Relaxed structures from a DFT study of a single Mo adatom on two layers of pseudomorphic Ta on Mo(110)

They can include metastable forms and reference structures, such as a clean host or a free molecule. Learned potentials proposed many of the starting structures, and made any amorphous part.

A clean slab (Mo48Ta32), relaxed in r2SCAN+rVV10 with the first 32 atoms held:
80
Lattice="10.8887 0 0 -3.6296 10.266 0 0 0 24.4" pbc="T T F"
Mo 0 0 2
Mo 2.722 0 2
Mo 5.444 0 2
Mo 8.166 0 2
Mo -0.907 2.567 2
Mo 1.815 2.567 2
Mo 4.537 2.567 2
Mo 7.259 2.567 2
Mo -1.815 5.133 2
Mo 0.907 5.133 2
Mo 3.63 5.133 2
Mo 6.352 5.133 2
Mo -2.722 7.7 2
Mo 0 7.7 2
Mo 2.722 7.7 2
Mo 5.444 7.7 2
Mo 0.907 1.283 4.223
Mo 3.63 1.283 4.223
Mo 6.352 1.283 4.223
Mo 9.074 1.283 4.223
Mo 0 3.85 4.223
Mo 2.722 3.85 4.223
Mo 5.444 3.85 4.223
Mo 8.166 3.85 4.223
Mo -0.907 6.416 4.223
Mo 1.815 6.416 4.223
Mo 4.537 6.416 4.223
Mo 7.259 6.416 4.223
Mo -1.815 8.983 4.223
Mo 0.907 8.983 4.223
Mo 3.63 8.983 4.223
Mo 6.352 8.983 4.223
Mo 0 0 6.432
Mo 2.722 0 6.432
Mo 5.444 0 6.432
Mo 8.166 0 6.432
Mo -0.907 2.567 6.432
Mo 1.815 2.567 6.432
Mo 4.537 2.567 6.432
Mo 7.259 2.567 6.432
Mo -1.815 5.133 6.432
Mo 0.907 5.133 6.432
Mo 3.63 5.133 6.432
Mo 6.352 5.133 6.432
Mo -2.722 7.7 6.432
Mo 0 7.7 6.432
Mo 2.722 7.7 6.432
Mo 5.444 7.7 6.432
Ta 0.907 1.283 8.722
Ta 3.63 1.283 8.722
Ta 6.352 1.283 8.722
Ta 9.074 1.283 8.722
Ta 0 3.85 8.722
Ta 2.722 3.85 8.722
Ta 5.444 3.85 8.722
Ta 8.166 3.85 8.722
Ta -0.907 6.416 8.722
Ta 1.815 6.416 8.722
Ta 4.537 6.416 8.722
Ta 7.259 6.416 8.722
Ta -1.815 8.983 8.722
Ta 0.907 8.983 8.722
Ta 3.63 8.983 8.722
Ta 6.352 8.983 8.722
Ta 0 0 11.13
Ta 2.722 0 11.13
Ta 5.444 0 11.13
Ta 8.166 0 11.13
Ta -0.907 2.567 11.13
Ta 1.815 2.567 11.13
Ta 4.537 2.567 11.13
Ta 7.259 2.567 11.13
Ta -1.815 5.133 11.13
Ta 0.907 5.133 11.13
Ta 3.63 5.133 11.13
Ta 6.352 5.133 11.13
Ta -2.722 7.7 11.13
Ta 0 7.7 11.13
Ta 2.722 7.7 11.13
Ta 5.444 7.7 11.13

A clean slab (Mo48Ta32), relaxed in PBEsol with the first 32 atoms held:
80
Lattice="10.8412 0 0 -3.6138 10.2212 0 0 0 24.2936" pbc="T T F"
Mo 0 0 1.991
Mo 2.71 0 1.991
Mo 5.421 0 1.991
Mo 8.131 0 1.991
Mo -0.903 2.555 1.991
Mo 1.807 2.555 1.991
Mo 4.517 2.555 1.991
Mo 7.228 2.555 1.991
Mo -1.807 5.111 1.991
Mo 0.903 5.111 1.991
Mo 3.614 5.111 1.991
Mo 6.324 5.111 1.991
Mo -2.71 7.666 1.991
Mo 0 7.666 1.991
Mo 2.71 7.666 1.991
Mo 5.421 7.666 1.991
Mo 0.903 1.278 4.204
Mo 3.614 1.278 4.204
Mo 6.324 1.278 4.204
Mo 9.034 1.278 4.204
Mo 0 3.833 4.204
Mo 2.71 3.833 4.204
Mo 5.421 3.833 4.204
Mo 8.131 3.833 4.204
Mo -0.903 6.388 4.204
Mo 1.807 6.388 4.204
Mo 4.517 6.388 4.204
Mo 7.228 6.388 4.204
Mo -1.807 8.944 4.204
Mo 0.903 8.944 4.204
Mo 3.614 8.944 4.204
Mo 6.324 8.944 4.204
Mo 0 0 6.402
Mo 2.71 0 6.402
Mo 5.421 0 6.402
Mo 8.131 0 6.402
Mo -0.903 2.555 6.402
Mo 1.807 2.555 6.402
Mo 4.517 2.555 6.402
Mo 7.228 2.555 6.402
Mo -1.807 5.111 6.402
Mo 0.903 5.111 6.402
Mo 3.614 5.111 6.402
Mo 6.324 5.111 6.402
Mo -2.71 7.666 6.402
Mo 0 7.666 6.402
Mo 2.71 7.666 6.402
Mo 5.421 7.666 6.402
Ta 0.903 1.278 8.685
Ta 3.614 1.278 8.685
Ta 6.324 1.278 8.685
Ta 9.034 1.278 8.685
Ta 0 3.833 8.685
Ta 2.71 3.833 8.685
Ta 5.421 3.833 8.685
Ta 8.131 3.833 8.685
Ta -0.903 6.388 8.685
Ta 1.807 6.388 8.685
Ta 4.517 6.388 8.685
Ta 7.228 6.388 8.685
Ta -1.807 8.944 8.685
Ta 0.903 8.944 8.685
Ta 3.614 8.944 8.685
Ta 6.324 8.944 8.685
Ta 0 0 11.077
Ta 2.71 0 11.077
Ta 5.421 0 11.077
Ta 8.131 0 11.077
Ta -0.903 2.555 11.077
Ta 1.807 2.555 11.077
Ta 4.517 2.555 11.077
Ta 7.228 2.555 11.077
Ta -1.807 5.111 11.077
Ta 0.903 5.111 11.077
Ta 3.614 5.111 11.077
Ta 6.324 5.111 11.077
Ta -2.71 7.666 11.077
Ta 0 7.666 11.077
Ta 2.71 7.666 11.077
Ta 5.421 7.666 11.077

A clean slab (Mo48Ta32), relaxed in RPBE with the first 32 atoms held:
80
Lattice="10.9981 0 0 -3.666 10.3691 0 0 0 24.6452" pbc="T T F"
Mo 0 0 2.02
Mo 2.75 0 2.02
Mo 5.499 0 2.02
Mo 8.249 0 2.02
Mo -0.916 2.592 2.02
Mo 1.833 2.592 2.02
Mo 4.583 2.592 2.02
Mo 7.332 2.592 2.02
Mo -1.833 5.185 2.02
Mo 0.917 5.185 2.02
Mo 3.666 5.185 2.02
Mo 6.416 5.185 2.02
Mo -2.749 7.777 2.02
Mo 0 7.777 2.02
Mo 2.75 7.777 2.02
Mo 5.499 7.777 2.02
Mo 0.916 1.296 4.265
Mo 3.666 1.296 4.265
Mo 6.416 1.296 4.265
Mo 9.165 1.296 4.265
Mo 0 3.888 4.265
Mo 2.75 3.888 4.265
Mo 5.499 3.888 4.265
Mo 8.249 3.888 4.265
Mo -0.916 6.481 4.265
Mo 1.833 6.481 4.265
Mo 4.583 6.481 4.265
Mo 7.332 6.481 4.265
Mo -1.833 9.073 4.265
Mo 0.916 9.073 4.265
Mo 3.666 9.073 4.265
Mo 6.416 9.073 4.265
Mo 0 0 6.496
Mo 2.75 0 6.496
Mo 5.499 0 6.496
Mo 8.249 0 6.496
Mo -0.916 2.592 6.496
Mo 1.833 2.592 6.496
Mo 4.583 2.592 6.496
Mo 7.332 2.592 6.496
Mo -1.833 5.185 6.496
Mo 0.917 5.185 6.496
Mo 3.666 5.185 6.496
Mo 6.416 5.185 6.496
Mo -2.749 7.777 6.496
Mo 0 7.777 6.496
Mo 2.75 7.777 6.496
Mo 5.499 7.777 6.496
Ta 0.916 1.296 8.815
Ta 3.666 1.296 8.815
Ta 6.416 1.296 8.815
Ta 9.165 1.296 8.815
Ta 0 3.888 8.815
Ta 2.75 3.888 8.815
Ta 5.499 3.888 8.815
Ta 8.249 3.888 8.815
Ta -0.916 6.481 8.815
Ta 1.833 6.481 8.815
Ta 4.583 6.481 8.815
Ta 7.332 6.481 8.815
Ta -1.833 9.073 8.815
Ta 0.916 9.073 8.815
Ta 3.666 9.073 8.815
Ta 6.416 9.073 8.815
Ta 0 0 11.253
Ta 2.75 0 11.253
Ta 5.499 0 11.253
Ta 8.249 0 11.253
Ta -0.916 2.592 11.253
Ta 1.833 2.592 11.253
Ta 4.583 2.592 11.253
Ta 7.332 2.592 11.253
Ta -1.833 5.185 11.253
Ta 0.917 5.185 11.253
Ta 3.666 5.185 11.253
Ta 6.416 5.185 11.253
Ta -2.749 7.777 11.253
Ta 0 7.777 11.253
Ta 2.75 7.777 11.253
Ta 5.499 7.777 11.253
